Relaxed structures: Pnma SrTa2O6(001) on P-4m2 CdZnTe2(100) [zincblende (110)]

1 cell of SrTa2O6(001) on 3 of CdZnTe2(100), with [010] along [011]; the film is strained by +2.2% and −1.0% in the plane and −0.1% along its normal. The learned potential PET-MAD placed the film on the substrate, for up to three pairs of terminations. DFT then relaxed up to 6 Å on each side of the interface, with the rest of the substrate held and the rest of the film rigid, and the same atoms of each slab alone.

The interface (15 Cd, 84 O, 14 Sr, 28 Ta, 30 Te and 15 Zn atoms), relaxed in r2SCAN+rVV10:
186
Lattice="4.4305 6.3806 0 -8.861 6.3806 0 0 0 56" pbc="T T F"
Te -0.002 1.645 7.45
Te -4.432 8.025 7.45
Te -0.002 8.025 7.45
Zn -2.219 2.778 8.239
Zn -6.649 9.159 8.239
Zn -2.218 9.159 8.239
Cd 0.002 0.088 9.794
Cd -4.429 6.468 9.794
Cd 0.001 6.468 9.794
Te -2.216 4.718 9.963
Te 2.215 4.718 9.963
Te -2.216 11.098 9.963
Te 0 1.727 12.118
Zn -2.215 3.19 12.118
Zn 2.215 3.19 12.118
Te -4.431 8.108 12.118
Te 0 8.108 12.118
Zn -2.215 9.571 12.118
Cd 0 0 14.334
Te -2.215 4.653 14.334
Te 2.215 4.653 14.334
Cd -4.43 6.381 14.334
Cd 0 6.381 14.334
Te -2.215 11.034 14.334
Te 0 1.727 16.549
Zn -2.215 3.19 16.549
Zn 2.215 3.19 16.549
Te -4.431 8.108 16.549
Te 0 8.108 16.549
Zn -2.215 9.571 16.549
Cd 0 0 18.764
Te -2.215 4.653 18.764
Te 2.215 4.653 18.764
Cd -4.43 6.381 18.764
Cd 0 6.381 18.764
Te -2.215 11.034 18.764
Te 0 1.727 20.979
Zn -2.215 3.19 20.979
Zn 2.215 3.19 20.979
Te -4.431 8.108 20.979
Te 0 8.108 20.979
Zn -2.215 9.571 20.979
Cd 0.051 6.338 23.14
Te -2.243 11.153 23.059
Te 2.257 4.626 23.2
Te -2.212 4.666 23.228
Cd -0.043 0.086 23.261
Cd -4.421 6.451 23.268
Te -0.063 8.283 25.204
Zn -2.32 9.74 25.223
Zn -2.137 3.144 25.416
Te -4.409 8.116 25.536
Zn -6.632 9.575 25.457
Te 0.062 1.706 25.552
Cd -0.24 6.127 26.807
Te 2.136 4.987 27.385
Cd -4.385 6.122 27.518
Te -2.101 10.815 27.509
Cd -8.579 6.23 27.723
Te -2.137 4.408 27.795
O -6.952 7.559 29.462
O -4.774 10.489 29.549
O -0.722 0.553 29.775
O -4.373 6.061 29.879
O -2.353 8.602 30.101
Ta 2.726 5.216 30.421
Ta 0.457 2.003 30.512
Sr -3.57 2.58 30.54
O 1.412 3.732 30.583
O -6.953 5.072 30.845
Ta -5.817 6.681 30.799
Ta -3.532 9.757 30.828
Sr -2.069 6.285 30.895
O 1.431 6.508 31.249
O -1.143 2.815 31.304
O -4.945 8.381 31.344
O -7.674 7.63 31.99
O -5.214 11.246 31.964
O -3.14 4.36 32.164
O -0.603 7.935 32.185
O -0.485 5.153 32.663
O -5.458 6.075 32.719
O -2.991 9.648 32.77
Ta -1.428 3.539 33.158
Ta 0.778 6.658 33.151
O -2.88 6.871 33.292
Sr -6.316 9.385 33.254
O -2.524 1.842 33.464
Sr -7.887 5.684 33.611
Ta -1.8 8.45 33.641
Ta -4.055 5.24 33.666
O -5.03 3.635 34.141
O 0.027 2.848 34.175
O 1.813 5.441 34.197
O -2.381 4.398 34.629
O -0.404 7.223 34.625
O -6.796 7.607 34.994
O -4.873 10.409 34.994
O -2.607 8.618 35.445
O -0.565 0.426 35.475
O -4.394 6.03 35.472
Ta 0.458 2.129 36.001
Sr -3.489 2.531 36.012
Ta 2.705 5.362 35.995
O -6.98 5.045 36.088
O 1.521 3.704 36.362
Sr -1.973 6.229 36.436
Ta -3.73 9.788 36.449
Ta -5.918 6.643 36.45
O -1.077 2.733 36.969
O 1.561 6.518 36.993
O -4.913 8.338 36.97
O -7.533 7.536 37.455
O -5.028 11.108 37.455
O -3.106 4.338 37.799
O -0.595 7.926 37.792
O -0.478 5.144 38.273
O -5.512 5.927 38.278
O -2.867 9.706 38.252
Ta -1.495 3.436 38.799
Ta 0.686 6.584 38.792
Sr -6.402 9.418 38.813
O -2.923 6.902 38.877
O -2.553 1.859 39.159
Ta -3.965 5.339 39.242
Sr -7.925 5.719 39.236
Ta -1.712 8.569 39.255
O 0.039 2.826 39.77
O -4.984 3.608 39.775
O 1.83 5.435 39.797
O -2.365 4.42 40.245
O -0.444 7.223 40.253
O -6.796 7.607 40.594
O -4.873 10.409 40.594
O -2.607 8.618 41.045
O -0.565 0.426 41.075
O -4.394 6.03 41.072
Ta 0.458 2.129 41.601
Sr -3.489 2.531 41.612
Ta 2.705 5.362 41.595
O -6.98 5.045 41.688
O 1.521 3.704 41.962
Sr -1.973 6.229 42.036
Ta -3.73 9.788 42.049
Ta -5.918 6.643 42.05
O -1.077 2.733 42.569
O 1.561 6.518 42.593
O -4.913 8.338 42.57
O -7.533 7.536 43.054
O -5.028 11.108 43.054
O -3.094 4.384 43.413
O -0.638 7.897 43.415
O -0.427 5.107 43.898
O -5.501 5.923 43.876
O -2.858 9.683 43.851
Ta -1.466 3.462 44.386
Ta 0.724 6.612 44.388
Sr -6.482 9.478 44.48
O -2.588 1.882 44.703
O -2.909 6.888 44.671
Sr -8.161 5.903 44.811
Ta -4.044 5.265 44.907
Ta -1.777 8.534 44.904
O -0.029 2.682 45.354
O -4.946 3.578 45.361
O 1.958 5.544 45.36
O -2.336 4.369 45.865
O -0.385 7.198 45.862
O -6.654 7.473 46.038
O -4.66 10.325 46.029
O -0.651 0.483 46.841
O -4.354 5.842 46.801
O -2.407 8.65 46.798
Sr -3.303 2.383 47.108
O 1.534 3.699 47.201
Ta 0.285 2.202 47.33
Ta 2.485 5.399 47.336
Sr -1.878 6.161 47.37
Ta -5.966 6.807 47.572
Ta -3.81 9.912 47.568
O -6.88 4.987 47.677
O -1.117 3.026 48.115
O 1.216 6.436 48.104
O -4.68 8.19 48.148
O -7.415 7.62 48.563
O -5.084 10.981 48.559

The strained slab of Pnma SrTa2O6(001) alone (84 O, 14 Sr and 28 Ta atoms), relaxed in r2SCAN+rVV10:
126
Lattice="4.4305 6.3806 0 -8.861 6.3806 0 0 0 33.6" pbc="T T F"
O -6.9 7.539 7.248
O -4.806 10.555 7.251
O -0.784 0.589 7.648
O -4.348 5.78 7.724
O -2.278 8.719 7.738
O 1.412 3.794 8.119
Ta 0.508 1.969 8.228
Ta 2.783 5.249 8.232
Sr -3.576 2.611 8.434
Ta -5.756 6.587 8.509
Ta -3.533 9.766 8.504
O -7.002 5.085 8.612
Sr -2.156 6.387 8.726
O -1.094 2.919 9.033
O 1.4 6.501 9.038
O -4.832 8.31 9.006
O -7.657 7.684 9.759
O -5.221 11.203 9.766
O -3.119 4.393 9.958
O -0.63 7.955 9.958
O -0.506 5.197 10.456
O -5.439 6.087 10.474
O -2.987 9.627 10.468
Ta -1.409 3.53 10.911
Ta 0.762 6.642 10.925
Sr -6.207 9.291 11.032
O -2.885 6.899 11.094
O -2.53 1.873 11.175
Ta -4.021 5.281 11.449
Sr -7.858 5.695 11.36
Ta -1.784 8.51 11.428
O 0.043 2.862 11.945
O -5.045 3.67 11.916
O 1.822 5.462 11.972
O -2.375 4.402 12.4
O -0.399 7.263 12.399
O -6.79 7.627 12.772
O -4.867 10.43 12.772
O -4.387 6.05 13.249
O -2.6 8.638 13.223
O -0.559 0.446 13.253
Ta 0.464 2.149 13.779
Sr -3.483 2.551 13.79
Ta 2.711 5.382 13.773
O -6.974 5.065 13.866
O 1.527 3.724 14.14
Sr -1.967 6.25 14.214
Ta -5.912 6.663 14.228
Ta -3.723 9.808 14.227
O -1.071 2.754 14.747
O -4.907 8.358 14.747
O 1.567 6.538 14.771
O -7.526 7.556 15.232
O -5.022 11.129 15.232
O -3.1 4.359 15.577
O -0.589 7.946 15.57
O -2.861 9.726 16.03
O -0.472 5.164 16.051
O -5.506 5.947 16.056
Ta -1.489 3.456 16.577
Ta 0.692 6.604 16.57
Sr -6.396 9.438 16.591
O -2.917 6.922 16.654
O -2.547 1.879 16.937
Ta -3.959 5.359 17.02
Sr -7.919 5.739 17.014
Ta -1.706 8.589 17.033
O 0.045 2.846 17.548
O -4.978 3.628 17.553
O 1.836 5.455 17.575
O -2.358 4.44 18.023
O -0.438 7.243 18.031
O -6.79 7.627 18.372
O -4.867 10.43 18.372
O -4.387 6.05 18.849
O -2.6 8.638 18.823
O -0.559 0.446 18.853
Ta 0.464 2.149 19.379
Sr -3.483 2.551 19.39
Ta 2.711 5.382 19.373
O -6.974 5.065 19.465
O 1.527 3.724 19.74
Sr -1.967 6.25 19.814
Ta -5.912 6.663 19.828
Ta -3.723 9.808 19.827
O -1.071 2.754 20.347
O -4.907 8.358 20.347
O 1.567 6.538 20.371
O -7.526 7.556 20.832
O -5.022 11.129 20.832
O -3.088 4.404 21.191
O -0.632 7.917 21.193
O -2.852 9.703 21.628
O -0.421 5.127 21.676
O -5.495 5.943 21.654
Ta -1.46 3.482 22.163
Ta 0.731 6.632 22.165
Sr -6.476 9.498 22.258
O -2.903 6.908 22.448
O -2.582 1.902 22.481
Sr -8.155 5.923 22.589
Ta -4.038 5.285 22.685
Ta -1.771 8.554 22.682
O -0.023 2.703 23.131
O -4.94 3.598 23.139
O 1.964 5.564 23.138
O -2.33 4.389 23.643
O -0.379 7.218 23.64
O -6.648 7.493 23.816
O -4.654 10.345 23.807
O -0.645 0.503 24.619
O -4.348 5.862 24.579
O -2.401 8.67 24.576
Sr -3.297 2.403 24.886
O 1.54 3.719 24.979
Ta 0.291 2.222 25.108
Ta 2.491 5.419 25.114
Sr -1.872 6.181 25.148
Ta -3.804 9.932 25.346
Ta -5.96 6.827 25.35
O -6.874 5.007 25.455
O -1.111 3.046 25.893
O 1.222 6.456 25.882
O -4.674 8.21 25.926
O -7.409 7.64 26.341
O -5.078 11.001 26.337

The interface (15 Cd, 84 O, 14 Sr, 28 Ta, 30 Te and 15 Zn atoms), relaxed in r2SCAN+rVV10:
186
Lattice="4.4305 6.3806 0 -8.861 6.3806 0 0 0 56" pbc="T T F"
Te -2.219 4.465 7.551
Te 2.211 4.465 7.551
Te -2.219 10.846 7.551
Cd -4.434 5.92 8.271
Cd -0.004 5.92 8.271
Cd -4.434 12.3 8.271
Te -0.003 1.747 9.916
Zn -2.218 3.23 9.857
Zn 2.213 3.23 9.857
Te -4.434 8.128 9.916
Te -0.003 8.128 9.916
Zn -2.218 9.61 9.857
Cd 0 0 12.12
Te -2.215 4.653 12.12
Te 2.215 4.653 12.12
Cd -4.43 6.381 12.12
Cd 0 6.381 12.12
Te -2.215 11.034 12.12
Te 0 1.727 14.336
Zn -2.215 3.19 14.336
Zn 2.215 3.19 14.336
Te -4.431 8.108 14.336
Te 0 8.108 14.336
Zn -2.215 9.571 14.336
Cd 0 0 16.551
Te -2.215 4.653 16.551
Te 2.215 4.653 16.551
Cd -4.43 6.381 16.551
Cd 0 6.381 16.551
Te -2.215 11.034 16.551
Te 0 1.727 18.766
Zn -2.215 3.19 18.766
Zn 2.215 3.19 18.766
Te -4.431 8.108 18.766
Te 0 8.108 18.766
Zn -2.215 9.571 18.766
Cd 0 0 20.981
Te -2.215 4.653 20.981
Te 2.215 4.653 20.981
Cd -4.43 6.381 20.981
Cd 0 6.381 20.981
Te -2.215 11.034 20.981
Te -0.008 8.193 23.089
Zn -6.608 9.509 23.123
Te -0.003 1.728 23.211
Zn -2.236 9.605 23.223
Zn -2.209 3.249 23.26
Te -4.399 8.055 23.253
Te 2.101 4.838 25.157
Cd -0.19 6.518 25.274
Cd -4.362 12.676 25.349
Cd -4.354 6.309 25.513
Te -2.154 11.018 25.484
Te -2.163 4.575 25.563
Zn -6.802 9.292 26.8
Te -4.558 8.341 27.475
Zn -2.155 2.818 27.645
Te 0.027 7.964 27.56
Zn -2.072 9.501 27.736
Te 0.142 1.467 27.755
O -4.497 4.59 29.398
O -2.435 7.384 29.473
O -2.682 10.218 29.588
O -2.004 3.045 29.689
O 0.096 5.574 30.021
Ta -6.003 5.29 30.422
Sr 3.264 5.892 30.446
Ta -3.766 8.491 30.374
O -5.045 7.038 30.617
Ta -3.399 3.669 30.703
Ta -1.096 6.738 30.715
Sr 0.312 3.254 30.799
O -0.127 8.433 30.769
O -7.604 6.105 31.204
O -4.986 9.852 31.165
O -2.491 5.311 31.275
O -5.278 4.535 31.9
O -2.781 8.186 31.891
O -0.729 1.305 32.059
O 1.81 4.869 32.095
O -3.029 3.018 32.614
O -6.933 8.477 32.551
O -0.563 6.591 32.661
Ta -7.871 6.869 33.053
Ta -5.669 9.989 33.068
O -0.466 3.813 33.202
Sr -3.908 6.322 33.16
O -4.548 11.549 33.377
Ta 0.611 5.394 33.546
Sr -1.027 8.991 33.522
Ta -1.639 2.18 33.57
O 1.814 6.956 34.048
O -6.424 6.172 34.076
O -4.64 8.76 34.103
O 0.038 1.341 34.525
O 2.009 4.162 34.536
O -4.384 4.547 34.899
O -2.46 7.35 34.898
O -0.194 5.559 35.349
O -1.981 2.97 35.376
O -2.583 10.128 35.379
Ta -5.99 5.45 35.905
Sr 3.354 5.852 35.916
Ta -3.743 8.683 35.899
O -0.137 8.367 35.992
Sr 0.439 3.17 36.34
O -4.928 7.025 36.266
Ta -3.505 3.583 36.354
Ta -1.317 6.728 36.353
O -2.501 5.279 36.874
O -7.525 6.055 36.873
O -4.887 9.839 36.897
O -5.12 4.476 37.358
O -2.616 8.049 37.359
O -0.694 1.279 37.703
O 1.818 4.866 37.696
O -3.099 2.868 38.182
O -0.454 6.647 38.156
O -6.927 8.465 38.177
Sr -3.99 6.359 38.717
Ta -7.944 6.757 38.703
Ta -5.762 9.905 38.696
O -0.51 3.842 38.781
Ta -1.552 2.28 39.146
Sr -1.082 9.041 39.14
O -4.571 11.561 39.063
Ta 0.7 5.51 39.159
O -6.41 6.147 39.675
O 1.859 6.929 39.679
O -4.618 8.756 39.701
O 0.048 1.36 40.149
O 1.968 4.163 40.157
O -4.384 4.547 40.499
O -2.46 7.35 40.498
O -0.194 5.559 40.95
O -1.981 2.97 40.976
O -2.583 10.128 40.979
Ta -5.99 5.45 41.505
Sr 3.354 5.852 41.516
Ta -3.743 8.683 41.499
O -0.137 8.367 41.592
Sr 0.439 3.17 41.94
O -4.928 7.025 41.866
Ta -3.505 3.583 41.954
Ta -1.317 6.728 41.953
O -2.501 5.279 42.474
O -7.525 6.055 42.473
O -4.887 9.839 42.497
O -5.12 4.476 42.959
O -2.616 8.049 42.959
O -0.682 1.325 43.318
O 1.774 4.838 43.319
O -3.089 2.864 43.78
O -0.446 6.624 43.755
O -6.876 8.428 43.803
Ta -7.914 6.783 44.29
Ta -5.724 9.933 44.291
Sr -4.07 6.419 44.384
O -0.496 3.828 44.575
O -4.606 11.584 44.607
Sr -1.318 9.224 44.715
Ta -1.631 2.206 44.811
Ta 0.635 5.475 44.808
O -6.477 6.004 45.258
O 1.897 6.899 45.265
O -4.491 8.866 45.264
O 0.076 1.31 45.769
O 2.028 4.139 45.766
O -4.242 4.413 45.942
O -2.248 7.266 45.933
O -1.942 2.782 46.705
O 0.005 5.591 46.702
O -2.669 10.185 46.745
Sr 3.54 5.704 47.012
O -4.914 7.02 47.105
Ta -6.163 5.523 47.234
Ta -3.964 8.721 47.24
Sr 0.534 3.101 47.275
Ta -3.553 3.747 47.476
Ta -1.397 6.852 47.472
O -0.037 8.309 47.581
O -7.566 6.347 48.02
O -5.233 9.757 48.008
O -2.268 5.13 48.052
O -5.003 4.561 48.467
O -2.671 7.921 48.463
